Relaxed structures: Fm-3m NaCl(100) on P4/nmm SmSF(001)

1 cell of NaCl(100) on 1 of SmSF(001), with [01-1] along [100]; the film is strained by −1.5% and −1.5% in the plane and +0.8% along its normal. The learned potential PET-MAD placed the film on the substrate, for up to three pairs of terminations. DFT then relaxed up to 6 Å on each side of the interface, with the rest of the substrate held and the rest of the film rigid, and the same atoms of each slab alone.

The interface (7 Cl, 6 F, 7 Na, 6 S and 6 Sm atoms), relaxed in r2SCAN+rVV10:
32
Lattice="3.8662 0 0 0 3.8662 0 0 0 51.2" pbc="T T F"
S 1.939 0.001 6.762
Sm 0.008 1.929 7.691
F 0.007 0 9.196
F 1.937 1.933 9.196
Sm 1.931 0 10.72
S 0 1.933 11.524
S 1.933 0 13.543
Sm 0 1.933 14.401
F 0 0 15.96
F 1.933 1.933 15.96
Sm 1.933 0 17.519
S 0 1.933 18.378
S 1.933 0 20.397
Sm 0 1.933 21.254
F 1.933 1.932 22.798
F 0 3.865 22.798
Sm 1.934 3.865 24.361
S 0.001 1.932 25.191
Cl 1.934 3.863 27.68
Na 0.001 1.93 27.856
Na 1.934 3.859 30.516
Cl 0.001 1.926 30.57
Na 0.001 1.925 33.344
Cl 1.934 3.858 33.344
Cl 0.001 1.925 36.143
Na 1.934 3.858 36.143
Na 0.001 1.925 38.942
Cl 1.934 3.858 38.942
Cl 0.005 1.925 41.726
Na 1.944 3.862 41.757
Na 0.004 1.924 44.481
Cl 1.937 3.856 44.592

The strained slab of Fm-3m NaCl(100) alone (7 Cl and 7 Na atoms), relaxed in r2SCAN+rVV10:
14
Lattice="3.8662 0 0 0 3.8662 0 0 0 30.24" pbc="T T F"
Cl 1.928 3.86 6.676
Na 3.863 1.929 6.789
Cl 0 1.919 9.533
Na 1.93 3.858 9.495
Na 0.001 1.916 12.316
Cl 1.934 3.849 12.316
Cl 0.001 1.916 15.115
Na 1.934 3.849 15.115
Na 0.001 1.916 17.914
Cl 1.934 3.849 17.914
Cl 0.005 1.916 20.698
Na 1.945 3.853 20.729
Na 0.005 1.915 23.453
Cl 1.938 3.847 23.564
